Relaxed structures from a DFT study of Cl on S's site in free-standing monolayer MoS2 (2H) under 2% biaxial tension

They can include metastable forms and reference structures, such as a clean host or a free molecule. Learned potentials proposed many of the starting structures, and made any amorphous part.

A slab (ClMo36S71, charge -1), relaxed in HSE06:
108
Lattice="19.28 0 0 -9.64 16.697 0 0 0 19" pbc="T T F"
S 6.444 1.849 7.919
S 12.837 1.85 7.919
S 3.256 1.855 7.914
S 9.64 1.852 7.914
S 16.028 1.858 7.915
S -1.615 4.647 7.934
S 1.612 4.645 7.934
S 4.831 4.636 7.925
S 8.036 4.638 7.916
S 11.243 4.638 7.917
S 14.449 4.637 7.925
S -3.217 7.422 7.919
S -0.001 7.424 7.92
S 3.216 7.421 7.918
S 6.43 7.422 7.917
S 9.64 7.424 7.916
S 12.849 7.422 7.917
S -4.821 10.205 7.915
S -1.607 10.203 7.914
S 1.607 10.202 7.914
S 4.821 10.205 7.914
S 8.034 10.206 7.918
S 11.246 10.206 7.919
S -6.428 12.988 7.922
S -3.21 12.982 7.915
S 0 12.983 7.912
S 3.211 12.983 7.915
S 6.429 12.988 7.922
S 9.64 12.991 7.928
S -8.04 15.776 7.943
S -4.813 15.766 7.923
S -1.603 15.762 7.914
S 1.604 15.763 7.913
S 4.814 15.767 7.923
S 8.041 15.776 7.943
S 0.001 1.891 8.011
Mo 8.043 2.781 9.443
Mo 11.238 2.781 9.443
Mo 3.228 5.574 9.449
Mo 6.435 5.567 9.444
Mo 9.64 5.568 9.442
Mo 12.845 5.568 9.444
Mo 8.035 8.35 9.442
Mo 11.245 8.35 9.442
Mo -4.824 8.353 9.442
Mo -1.606 8.354 9.444
Mo 1.606 8.353 9.443
Mo 4.823 8.352 9.441
Mo -6.424 11.13 9.443
Mo -3.212 11.129 9.441
Mo 0 11.13 9.44
Mo 3.212 11.129 9.441
Mo 6.424 11.13 9.443
Mo 9.64 11.131 9.447
Mo -4.812 13.909 9.444
Mo -1.603 13.909 9.44
Mo 1.604 13.909 9.44
Mo 4.813 13.909 9.444
Mo -3.199 16.689 9.444
Mo 0.001 16.691 9.441
Mo 3.201 16.689 9.444
Mo 3.236 0.005 9.456
Mo 16.046 0.007 9.456
Mo 1.722 2.785 9.455
Mo 4.849 2.775 9.455
Mo 14.432 2.776 9.455
Mo 17.562 2.791 9.457
Mo -0.003 5.585 9.455
Mo 16.051 5.574 9.45
Mo -8.029 13.908 9.457
Mo 8.03 13.908 9.457
Mo 9.64 16.674 9.476
S 3.275 1.84 11.001
S 6.454 1.846 10.974
S 12.827 1.847 10.974
S 16.007 1.843 11
S 9.64 1.85 10.969
S 4.836 4.642 10.972
S 8.038 4.638 10.969
S 11.241 4.638 10.969
S 14.443 4.643 10.973
S -1.631 4.659 10.971
S 1.63 4.655 10.969
S -3.219 7.431 10.969
S 0 7.436 10.975
S 3.219 7.429 10.969
S 6.43 7.424 10.968
S 9.64 7.423 10.968
S 12.849 7.424 10.968
S -4.819 10.205 10.968
S -1.607 10.206 10.969
S 1.607 10.206 10.968
S 4.819 10.204 10.968
S 8.031 10.202 10.969
S 11.249 10.203 10.969
S -6.418 12.979 10.973
S -3.206 12.981 10.968
S 0.001 12.983 10.967
S 3.207 12.981 10.967
S 6.419 12.979 10.972
S 9.64 12.981 10.978
S -8.014 15.758 10.978
S -4.803 15.76 10.972
S -1.599 15.76 10.97
S 1.601 15.76 10.969
S 4.804 15.761 10.972
S 8.015 15.758 10.978
Cl -0.003 1.874 11.088

A slab (ClMo36S71, charge -2, net moment 1 μB), relaxed in r2SCAN+rVV10:
108
Lattice="19.4144 0 0 -9.7072 16.8134 0 0 0 19" pbc="T T F"
S 3.25 1.873 7.912
S 6.475 1.869 7.905
S 9.707 1.868 7.899
S 12.938 1.868 7.901
S 16.163 1.87 7.905
S -1.624 4.683 7.909
S 1.624 4.677 7.916
S 4.858 4.671 7.911
S 8.091 4.673 7.902
S 11.323 4.672 7.9
S 14.557 4.672 7.906
S -3.238 7.477 7.902
S 0.001 7.476 7.904
S 3.238 7.474 7.905
S 6.473 7.473 7.903
S 9.707 7.473 7.9
S 12.941 7.474 7.9
S -4.853 10.275 7.899
S -1.617 10.278 7.898
S 1.618 10.277 7.899
S 4.855 10.274 7.9
S 8.091 10.275 7.902
S 11.324 10.275 7.902
S -6.47 13.076 7.905
S -3.235 13.078 7.899
S 0 13.077 7.897
S 3.235 13.077 7.899
S 6.471 13.075 7.905
S 9.709 13.074 7.911
S -8.089 15.87 7.915
S -4.852 15.879 7.906
S -1.616 15.879 7.899
S 1.615 15.878 7.897
S 4.852 15.878 7.903
S 8.09 15.872 7.916
S -0.001 1.871 7.991
Mo 3.245 -0.002 9.445
Mo 9.708 -0.001 9.43
Mo 16.167 -0.001 9.443
Mo 1.685 2.829 9.448
Mo 4.867 2.803 9.445
Mo 8.095 2.803 9.433
Mo 11.321 2.804 9.431
Mo 14.549 2.801 9.439
Mo 17.726 2.838 9.435
Mo -3.241 5.614 9.439
Mo -0.002 5.619 9.444
Mo 3.244 5.612 9.445
Mo 6.476 5.606 9.436
Mo 9.708 5.606 9.432
Mo 12.939 5.607 9.432
Mo -4.857 8.41 9.431
Mo -1.615 8.415 9.432
Mo 1.616 8.414 9.433
Mo 4.857 8.409 9.433
Mo 8.091 8.407 9.433
Mo 11.325 8.407 9.432
Mo -6.47 11.205 9.433
Mo -3.234 11.21 9.431
Mo 0 11.211 9.429
Mo 3.235 11.21 9.431
Mo 6.471 11.205 9.433
Mo 9.708 11.206 9.436
Mo -4.847 14.01 9.434
Mo -1.616 14.011 9.43
Mo 1.616 14.011 9.429
Mo 4.847 14.011 9.432
Mo 8.088 14 9.445
Mo 11.329 14 9.446
Mo -3.23 16.809 9.434
Mo 3.23 16.808 9.431
Mo 9.712 16.749 9.453
S 3.268 1.866 10.98
S 6.486 1.865 10.968
S 9.709 1.866 10.963
S 12.93 1.866 10.964
S 16.149 1.869 10.973
S -1.632 4.693 10.97
S 1.629 4.693 10.972
S 4.865 4.675 10.971
S 8.095 4.672 10.965
S 11.322 4.671 10.963
S 14.552 4.675 10.964
S -3.24 7.485 10.964
S 0 7.486 10.968
S 3.24 7.485 10.967
S 6.474 7.475 10.965
S 9.708 7.472 10.964
S 12.942 7.475 10.963
S -4.851 10.275 10.963
S -1.617 10.281 10.963
S 1.617 10.281 10.963
S 4.853 10.275 10.963
S 8.089 10.273 10.965
S 11.326 10.272 10.965
S -6.461 13.068 10.968
S -3.231 13.076 10.963
S 0.001 13.077 10.962
S 3.232 13.076 10.962
S 6.462 13.069 10.966
S 9.708 13.065 10.972
S -8.071 15.856 10.978
S -4.843 15.874 10.969
S -1.612 15.877 10.963
S 1.614 15.877 10.962
S 4.843 15.874 10.966
S 8.073 15.859 10.973
Cl 0.006 1.862 11.103

A slab (ClMo36S71, charge -2, net moment 1 μB), relaxed in r2SCAN+rVV10:
108
Lattice="19.4144 0 0 -9.7072 16.8134 0 0 0 19" pbc="T T F"
S 3.27 1.846 7.841
S 1.616 4.71 7.841
S 6.484 1.861 7.858
S 9.71 1.865 7.866
S 12.945 1.869 7.876
S 16.183 1.881 7.899
S -1.631 4.655 7.903
S 4.857 4.672 7.857
S 8.093 4.67 7.861
S 11.327 4.671 7.872
S 14.559 4.672 7.888
S -3.239 7.468 7.885
S -0.009 7.473 7.876
S 3.236 7.486 7.858
S 6.473 7.476 7.861
S 9.708 7.473 7.869
S 12.942 7.472 7.878
S -4.856 10.273 7.879
S -1.622 10.274 7.876
S 1.614 10.277 7.868
S 4.853 10.278 7.866
S 8.091 10.275 7.872
S 11.324 10.274 7.878
S -6.477 13.076 7.885
S -3.238 13.074 7.876
S -0.002 13.075 7.87
S 3.236 13.078 7.87
S 6.473 13.077 7.877
S 9.708 13.074 7.888
S -8.109 15.875 7.904
S -4.857 15.871 7.876
S -1.617 15.874 7.868
S 1.619 15.878 7.87
S 4.861 15.883 7.88
S 8.103 15.877 7.9
S 0.003 1.869 7.969
Mo 1.703 2.85 9.329
Mo 16.179 0 9.422
Mo 4.867 2.795 9.385
Mo 8.092 2.802 9.393
Mo 11.321 2.802 9.402
Mo 14.549 2.805 9.421
Mo -0.004 5.61 9.414
Mo 3.236 5.619 9.385
Mo 6.474 5.605 9.389
Mo 9.705 5.603 9.399
Mo 12.938 5.605 9.411
Mo 16.17 5.607 9.427
Mo -1.618 8.41 9.41
Mo 1.617 8.41 9.399
Mo 4.855 8.408 9.393
Mo 8.088 8.405 9.399
Mo 11.322 8.405 9.407
Mo 14.557 8.407 9.412
Mo -3.236 11.208 9.409
Mo -0.001 11.209 9.403
Mo 3.234 11.208 9.399
Mo 6.469 11.204 9.402
Mo 9.705 11.203 9.411
Mo 12.942 11.205 9.412
Mo -4.851 14.009 9.411
Mo -1.618 14.01 9.403
Mo 1.616 14.01 9.4
Mo 4.851 14.01 9.405
Mo 8.086 13.999 9.421
Mo 11.323 14.002 9.427
Mo -6.468 16.807 9.414
Mo -3.233 16.81 9.399
Mo -0.001 16.811 9.399
Mo 3.234 16.811 9.405
Mo 17.756 2.815 9.456
Mo 9.699 16.772 9.456
S 3.243 1.88 10.917
S 6.477 1.869 10.926
S 9.702 1.867 10.929
S 12.926 1.864 10.939
S 1.633 4.67 10.916
S 4.854 4.67 10.911
S 8.085 4.669 10.925
S 11.315 4.669 10.935
S -3.239 7.483 10.947
S 0.003 7.479 10.939
S 3.239 7.476 10.926
S 6.469 7.468 10.925
S 9.701 7.469 10.933
S 12.937 7.473 10.941
S -4.854 10.274 10.943
S -1.616 10.278 10.94
S 1.619 10.275 10.932
S 4.85 10.271 10.929
S 8.083 10.266 10.935
S 11.323 10.269 10.941
S -6.464 13.068 10.947
S -3.232 13.076 10.94
S 0 13.077 10.934
S 3.232 13.074 10.932
S 6.46 13.064 10.94
S -4.845 15.878 10.939
S -1.616 15.879 10.932
S 1.614 15.877 10.932
S 4.846 15.874 10.941
S 16.138 1.865 10.96
S -1.623 4.694 10.958
S 14.545 4.674 10.952
S 9.703 13.061 10.952
S 8.067 15.845 10.96
S -8.071 15.862 10.958
Cl -0.12 1.799 11.159

A slab (ClMo36S71, charge -2, net moment 3 μB), relaxed in r2SCAN+rVV10:
108
Lattice="19.4144 0 0 -9.7072 16.8134 0 0 0 19" pbc="T T F"
S 16.134 1.847 7.822
S 12.924 1.86 7.845
S -1.622 4.719 7.822
S 14.554 4.674 7.843
S -3.238 7.493 7.845
S 3.23 1.879 7.894
S 6.469 1.869 7.868
S 9.701 1.866 7.856
S 1.629 4.649 7.898
S 4.853 4.672 7.88
S 8.086 4.672 7.863
S 11.319 4.671 7.851
S 0.008 7.473 7.867
S 3.237 7.467 7.876
S 6.47 7.473 7.87
S 9.704 7.474 7.86
S 12.94 7.478 7.851
S -4.854 10.281 7.856
S -1.615 10.279 7.858
S 1.621 10.274 7.867
S 4.855 10.274 7.87
S 8.088 10.276 7.869
S 11.322 10.277 7.863
S -6.474 13.079 7.868
S -3.236 13.08 7.861
S 0.002 13.076 7.861
S 3.238 13.075 7.867
S 6.476 13.079 7.876
S 9.705 13.077 7.88
S -8.101 15.879 7.894
S -4.86 15.883 7.872
S -1.621 15.879 7.861
S 1.615 15.874 7.858
S 4.857 15.872 7.867
S 8.113 15.88 7.898
S -0.006 1.872 7.968
Mo 17.697 2.859 9.308
Mo 16.174 0 9.403
Mo 4.866 2.804 9.414
Mo 8.092 2.802 9.393
Mo 11.321 2.801 9.383
Mo 14.539 2.797 9.37
Mo -3.242 5.626 9.37
Mo -0.002 5.608 9.403
Mo 3.242 5.608 9.419
Mo 6.475 5.606 9.403
Mo 9.709 5.604 9.389
Mo 12.939 5.607 9.378
Mo -4.854 8.411 9.383
Mo -1.619 8.412 9.389
Mo 1.619 8.41 9.402
Mo 4.855 8.409 9.403
Mo 8.091 8.406 9.398
Mo 11.326 8.406 9.389
Mo -6.47 11.206 9.393
Mo -3.234 11.21 9.389
Mo 0 11.21 9.394
Mo 3.236 11.209 9.4
Mo 6.47 11.207 9.403
Mo 9.707 11.205 9.402
Mo -4.85 14.01 9.397
Mo -1.616 14.01 9.392
Mo 1.617 14.01 9.394
Mo 4.851 14.009 9.401
Mo 8.089 14.005 9.418
Mo 11.33 14 9.414
Mo -6.468 16.811 9.417
Mo -3.233 16.811 9.397
Mo 0 16.812 9.389
Mo 3.23 16.812 9.388
Mo 1.657 2.808 9.454
Mo 9.722 16.777 9.454
S 6.489 1.864 10.932
S 9.712 1.867 10.92
S 12.936 1.869 10.915
S 16.167 1.884 10.907
S -1.637 4.672 10.907
S 1.619 4.692 10.949
S 4.866 4.676 10.944
S 8.098 4.67 10.926
S 11.329 4.67 10.915
S 14.558 4.672 10.898
S -3.24 7.478 10.915
S -0.006 7.479 10.928
S 3.238 7.483 10.939
S 6.476 7.475 10.933
S 9.712 7.47 10.923
S 12.945 7.47 10.915
S -4.851 10.271 10.92
S -1.62 10.277 10.923
S 1.615 10.279 10.931
S 4.852 10.276 10.934
S 8.09 10.27 10.933
S 11.329 10.268 10.926
S -6.459 13.063 10.932
S -3.232 13.074 10.924
S -0.001 13.077 10.925
S 3.231 13.078 10.931
S 6.464 13.07 10.938
S 9.709 13.063 10.944
S -4.842 15.873 10.935
S -1.613 15.877 10.924
S 1.616 15.88 10.923
S 4.845 15.881 10.928
S 8.071 15.867 10.949
S 3.281 1.864 10.956
S -8.063 15.842 10.956
Cl 0.137 1.789 11.178

A slab (ClMo36S71, charge -2, net moment 3 μB), relaxed in r2SCAN+rVV10:
108
Lattice="19.4144 0 0 -9.7072 16.8134 0 0 0 19" pbc="T T F"
S 3.279 1.846 7.822
S 6.489 1.859 7.845
S 1.621 4.717 7.822
S 4.86 4.673 7.843
S 3.237 7.492 7.845
S 9.713 1.865 7.855
S 12.945 1.868 7.868
S 16.184 1.878 7.894
S -1.63 4.649 7.898
S 8.095 4.67 7.85
S 11.328 4.672 7.863
S 14.561 4.671 7.879
S -3.238 7.467 7.875
S -0.009 7.472 7.867
S 6.474 7.477 7.85
S 9.71 7.473 7.86
S 12.944 7.472 7.869
S -4.855 10.274 7.87
S -1.622 10.274 7.866
S 1.614 10.278 7.857
S 4.854 10.28 7.855
S 8.092 10.276 7.863
S 11.326 10.275 7.869
S -6.477 13.078 7.876
S -3.238 13.074 7.867
S -0.002 13.075 7.86
S 3.236 13.079 7.86
S 6.474 13.078 7.868
S 9.709 13.076 7.88
S -8.114 15.879 7.898
S -4.858 15.871 7.867
S -1.616 15.873 7.857
S 1.62 15.878 7.86
S 4.86 15.882 7.872
S 8.101 15.878 7.895
S 0.005 1.871 7.968
Mo 1.716 2.858 9.309
Mo 3.24 -0.001 9.403
Mo 4.874 2.796 9.37
Mo 8.093 2.8 9.382
Mo 11.321 2.801 9.393
Mo 14.548 2.804 9.414
Mo 0.001 5.608 9.403
Mo 3.241 5.625 9.37
Mo 6.475 5.606 9.377
Mo 9.705 5.603 9.389
Mo 12.939 5.606 9.402
Mo 16.172 5.607 9.418
Mo -4.856 8.408 9.403
Mo -1.619 8.409 9.401
Mo 1.619 8.412 9.388
Mo 4.854 8.41 9.382
Mo 8.088 8.405 9.389
Mo 11.323 8.405 9.397
Mo -6.471 11.206 9.403
Mo -3.236 11.208 9.4
Mo -0.001 11.209 9.393
Mo 3.234 11.209 9.389
Mo 6.469 11.205 9.393
Mo 9.707 11.204 9.403
Mo -4.852 14.008 9.402
Mo -1.617 14.01 9.393
Mo 1.616 14.009 9.391
Mo 4.85 14.01 9.397
Mo 8.085 13.999 9.414
Mo 11.325 14.003 9.419
Mo -3.231 16.811 9.388
Mo 0 16.811 9.389
Mo 3.233 16.81 9.397
Mo 6.467 16.811 9.417
Mo 17.757 2.808 9.453
Mo 9.693 16.776 9.454
S 3.246 1.883 10.908
S 6.478 1.868 10.915
S 9.702 1.866 10.92
S 12.925 1.864 10.931
S -1.62 4.692 10.949
S 1.636 4.671 10.907
S 4.856 4.671 10.898
S 8.085 4.669 10.914
S 11.316 4.669 10.926
S 14.547 4.675 10.944
S -3.238 7.482 10.938
S 0.005 7.479 10.928
S 3.24 7.477 10.915
S 6.468 7.469 10.914
S 9.701 7.469 10.923
S 12.938 7.474 10.932
S -4.853 10.275 10.934
S -1.615 10.278 10.931
S 1.619 10.276 10.922
S 4.85 10.271 10.92
S 8.084 10.267 10.926
S 11.324 10.269 10.933
S -6.464 13.069 10.939
S -3.231 13.077 10.931
S 0 13.077 10.925
S 3.231 13.073 10.923
S 6.459 13.063 10.932
S 9.705 13.062 10.944
S -8.071 15.866 10.95
S -4.845 15.88 10.928
S -1.616 15.879 10.922
S 1.613 15.876 10.923
S 4.842 15.872 10.935
S 16.133 1.864 10.955
S 8.063 15.842 10.956
Cl -0.139 1.788 11.178

A slab (ClMo36S71, charge -2, net moment 1 μB), relaxed in HSE06:
108
Lattice="19.28 0 0 -9.64 16.697 0 0 0 19" pbc="T T F"
S 3.253 1.838 7.894
S 6.438 1.847 7.9
S 9.641 1.851 7.894
S 12.84 1.854 7.898
S 16.032 1.861 7.899
S 1.59 4.633 7.918
S 4.818 4.628 7.903
S 8.031 4.636 7.894
S 11.239 4.64 7.894
S 14.449 4.645 7.904
S -1.628 4.668 7.902
S -3.219 7.434 7.897
S -0.005 7.427 7.901
S 3.21 7.418 7.895
S 6.423 7.418 7.894
S 9.637 7.422 7.893
S 12.848 7.426 7.895
S -4.816 10.204 7.894
S -1.604 10.208 7.894
S 1.606 10.203 7.895
S 4.82 10.202 7.892
S 8.034 10.208 7.894
S 11.246 10.206 7.894
S -6.413 12.98 7.898
S -3.204 12.982 7.895
S 0.005 12.982 7.893
S 3.214 12.987 7.894
S 6.428 12.991 7.894
S 9.648 12.99 7.9
S -7.999 15.746 7.896
S -4.798 15.756 7.9
S -1.597 15.764 7.894
S 1.603 15.765 7.893
S 4.812 15.77 7.898
S 8.031 15.786 7.917
S -0.011 1.866 7.985
Mo 16.028 0.018 9.433
Mo 1.707 2.761 9.424
Mo 4.838 2.767 9.432
Mo 8.04 2.78 9.42
Mo 11.238 2.784 9.419
Mo 14.435 2.783 9.429
Mo 17.566 2.844 9.427
Mo -3.227 5.589 9.429
Mo -0.033 5.589 9.436
Mo 3.214 5.568 9.423
Mo 6.427 5.562 9.419
Mo 9.635 5.567 9.417
Mo 12.84 5.572 9.42
Mo 4.818 8.348 9.417
Mo 8.03 8.35 9.416
Mo -4.825 8.355 9.419
Mo -1.608 8.362 9.423
Mo 1.605 8.351 9.421
Mo 11.242 8.352 9.417
Mo -6.421 11.127 9.42
Mo -3.208 11.131 9.42
Mo 0.002 11.132 9.419
Mo 3.214 11.131 9.417
Mo 6.425 11.132 9.416
Mo 9.642 11.133 9.418
Mo -8.013 13.902 9.43
Mo -4.803 13.905 9.423
Mo -1.598 13.909 9.42
Mo 1.607 13.912 9.419
Mo 4.817 13.915 9.419
Mo 8.034 13.909 9.422
Mo -9.574 16.628 9.424
Mo -6.391 16.68 9.436
Mo -3.196 16.685 9.424
Mo 0.003 16.693 9.42
Mo 3.202 16.689 9.422
S 6.448 1.846 10.949
S 9.641 1.852 10.945
S 12.832 1.852 10.947
S 1.611 4.637 10.934
S 4.823 4.636 10.944
S 8.033 4.639 10.943
S 11.236 4.641 10.943
S 14.441 4.649 10.946
S -3.223 7.442 10.948
S 3.214 7.423 10.944
S 6.424 7.42 10.94
S 9.636 7.422 10.941
S 12.846 7.428 10.943
S -4.817 10.204 10.945
S -1.603 10.212 10.948
S 1.608 10.205 10.944
S 4.821 10.202 10.94
S 8.032 10.206 10.939
S 11.245 10.204 10.943
S -6.409 12.973 10.949
S -3.202 12.98 10.947
S 0.006 12.982 10.945
S 3.214 12.985 10.942
S 6.425 12.985 10.942
S 9.643 12.983 10.945
S -1.593 15.762 10.948
S 1.601 15.763 10.947
S 8.035 15.766 10.931
S 3.266 1.829 10.976
S 16.015 1.861 10.964
S -1.638 4.68 10.963
S -0.003 7.439 10.952
S -7.987 15.738 10.969
S -4.788 15.751 10.955
S 4.803 15.762 10.951
Cl -0.032 1.872 11.108

A slab (ClMo36S71, net moment 1 μB), relaxed in HSE06:
108
Lattice="19.28 0 0 -9.64 16.697 0 0 0 19" pbc="T T F"
S 3.254 1.827 7.842
S 1.602 4.685 7.842
S 6.442 1.847 7.858
S 9.646 1.853 7.865
S 12.856 1.857 7.875
S 16.079 1.873 7.903
S -1.622 4.621 7.909
S 4.826 4.641 7.856
S 8.039 4.638 7.861
S 11.25 4.639 7.872
S 14.46 4.64 7.889
S -3.216 7.417 7.888
S -0.01 7.423 7.88
S 3.214 7.438 7.857
S 6.429 7.426 7.861
S 9.643 7.422 7.87
S 12.854 7.421 7.879
S -4.822 10.203 7.882
S -1.61 10.204 7.877
S 1.604 10.207 7.869
S 4.821 10.21 7.865
S 8.036 10.206 7.872
S 11.247 10.204 7.879
S -6.431 12.986 7.888
S -3.214 12.983 7.878
S 0 12.986 7.871
S 3.216 12.99 7.869
S 6.43 12.988 7.875
S 9.641 12.986 7.889
S -8.056 15.765 7.91
S -4.823 15.759 7.88
S -1.604 15.765 7.869
S 1.611 15.769 7.869
S 4.831 15.775 7.88
S 8.055 15.771 7.904
S 0.004 1.857 7.963
Mo 1.689 2.827 9.321
Mo 9.643 -0.001 9.395
Mo 12.853 0 9.401
Mo 16.07 0.002 9.42
Mo 4.839 2.776 9.381
Mo 8.039 2.781 9.39
Mo 11.245 2.782 9.398
Mo 14.447 2.783 9.418
Mo -0.013 5.575 9.415
Mo 3.217 5.585 9.38
Mo 6.43 5.567 9.384
Mo 9.639 5.565 9.395
Mo 12.848 5.567 9.408
Mo 16.058 5.569 9.426
Mo 8.033 8.348 9.395
Mo 11.245 8.347 9.404
Mo 14.457 8.349 9.41
Mo -1.608 8.355 9.41
Mo 1.608 8.354 9.397
Mo 4.821 8.354 9.39
Mo -3.213 11.132 9.408
Mo 0 11.133 9.401
Mo 3.214 11.134 9.395
Mo 6.425 11.13 9.399
Mo 9.638 11.126 9.409
Mo 12.852 11.128 9.41
Mo -4.815 13.909 9.41
Mo -1.604 13.913 9.401
Mo 1.608 13.915 9.397
Mo 4.82 13.913 9.402
Mo 8.027 13.903 9.418
Mo 11.245 13.906 9.427
Mo -6.424 16.682 9.415
Mo -3.208 16.695 9.397
Mo 17.641 2.794 9.462
Mo 9.634 16.665 9.463
S 3.225 1.869 10.908
S 6.435 1.858 10.919
S 9.638 1.854 10.923
S 12.837 1.851 10.934
S 1.625 4.639 10.906
S 4.822 4.639 10.904
S 8.03 4.637 10.917
S 11.237 4.637 10.929
S 14.443 4.641 10.946
S -3.218 7.433 10.942
S 0.003 7.432 10.935
S 3.219 7.426 10.919
S 6.424 7.418 10.917
S 9.634 7.418 10.926
S 12.847 7.422 10.936
S -4.82 10.204 10.937
S -1.603 10.21 10.935
S 1.61 10.206 10.926
S 4.818 10.202 10.923
S 8.027 10.196 10.929
S 11.244 10.198 10.936
S -6.418 12.977 10.943
S -3.206 12.986 10.936
S 0.004 12.988 10.928
S 3.212 12.986 10.926
S 6.415 12.974 10.934
S 9.634 12.97 10.947
S -4.808 15.766 10.935
S -1.602 15.77 10.926
S 1.606 15.768 10.926
S 4.813 15.765 10.934
S 16.024 1.852 10.956
S -1.614 4.665 10.957
S 8.009 15.735 10.957
S -8.013 15.75 10.958
Cl -0.138 1.776 11.158

A slab (ClMo36S71, charge +1), relaxed in rev-vdW-DF2:
108
Lattice="19.4005 0 0 -9.7003 16.8013 0 0 0 19" pbc="T T F"
S 3.228 1.885 7.923
S 6.465 1.871 7.908
S 9.699 1.869 7.9
S 12.935 1.872 7.901
S 16.175 1.886 7.917
S -1.63 4.651 7.916
S 1.631 4.65 7.919
S 4.855 4.668 7.911
S 8.085 4.669 7.902
S 11.315 4.669 7.899
S 14.546 4.67 7.907
S -3.238 7.464 7.901
S 0 7.454 7.904
S 3.238 7.462 7.903
S 6.47 7.466 7.9
S 9.7 7.467 7.9
S 12.93 7.468 7.9
S -4.853 10.267 7.9
S -1.619 10.264 7.898
S 1.618 10.263 7.897
S 4.853 10.266 7.897
S 8.086 10.265 7.901
S 11.316 10.266 7.902
S -6.472 13.067 7.908
S -3.239 13.07 7.902
S -0.001 13.069 7.897
S 3.238 13.069 7.897
S 6.474 13.067 7.903
S 9.701 13.063 7.912
S -8.102 15.865 7.924
S -4.862 15.875 7.912
S -1.621 15.871 7.902
S 1.619 15.871 7.898
S 4.862 15.874 7.904
S 8.107 15.865 7.92
S 0 1.866 7.979
Mo 9.7 0.002 9.447
Mo 12.937 0.004 9.448
Mo 11.315 2.803 9.448
Mo 9.701 5.602 9.449
Mo -1.619 8.396 9.447
Mo 1.619 8.397 9.447
Mo 4.854 8.401 9.448
Mo 8.085 8.4 9.449
Mo 11.316 8.4 9.449
Mo 14.546 8.401 9.448
Mo -3.235 11.2 9.447
Mo 0 11.199 9.444
Mo 3.236 11.2 9.444
Mo 6.469 11.198 9.448
Mo -1.619 14.002 9.447
Mo 1.619 14.002 9.444
Mo 4.855 14.001 9.448
Mo 3.222 0.008 9.465
Mo 6.464 0.004 9.454
Mo 16.18 0.007 9.457
Mo 1.641 2.814 9.487
Mo 4.858 2.805 9.467
Mo 8.086 2.803 9.451
Mo 14.542 2.805 9.459
Mo 17.759 2.815 9.484
Mo 0 5.587 9.457
Mo 3.242 5.605 9.463
Mo 6.473 5.603 9.454
Mo 12.928 5.604 9.451
Mo 16.159 5.605 9.459
Mo 9.7 11.195 9.455
Mo 12.932 11.198 9.452
Mo -4.855 14.002 9.455
Mo 8.084 13.992 9.464
Mo 11.317 13.992 9.467
Mo 9.701 16.775 9.488
S 3.257 1.871 11.018
S 6.479 1.867 11.006
S 9.702 1.867 10.997
S 12.923 1.867 10.999
S 16.142 1.869 11.012
S -1.632 4.688 11.012
S 1.63 4.687 11.014
S 4.865 4.677 11.01
S 8.089 4.669 11.001
S 11.313 4.668 10.998
S 14.537 4.675 11.005
S -3.239 7.477 11
S 0 7.465 10.996
S 3.239 7.478 11
S 6.47 7.471 10.999
S 9.7 7.467 10.998
S 12.93 7.47 10.999
S -4.85 10.266 10.997
S -1.616 10.266 10.993
S 1.617 10.267 10.992
S 4.85 10.268 10.995
S 8.082 10.262 11
S 11.318 10.262 11.001
S -6.462 13.057 11.006
S -3.233 13.066 10.997
S 0.001 13.067 10.991
S 3.234 13.068 10.992
S 6.46 13.058 11.001
S 9.699 13.051 11.011
S -8.073 15.846 11.019
S 8.073 15.847 11.015
S -4.852 15.87 11.004
S -1.615 15.868 10.997
S 1.618 15.868 10.993
S 4.853 15.869 10.996
Cl -0.002 1.869 11.103
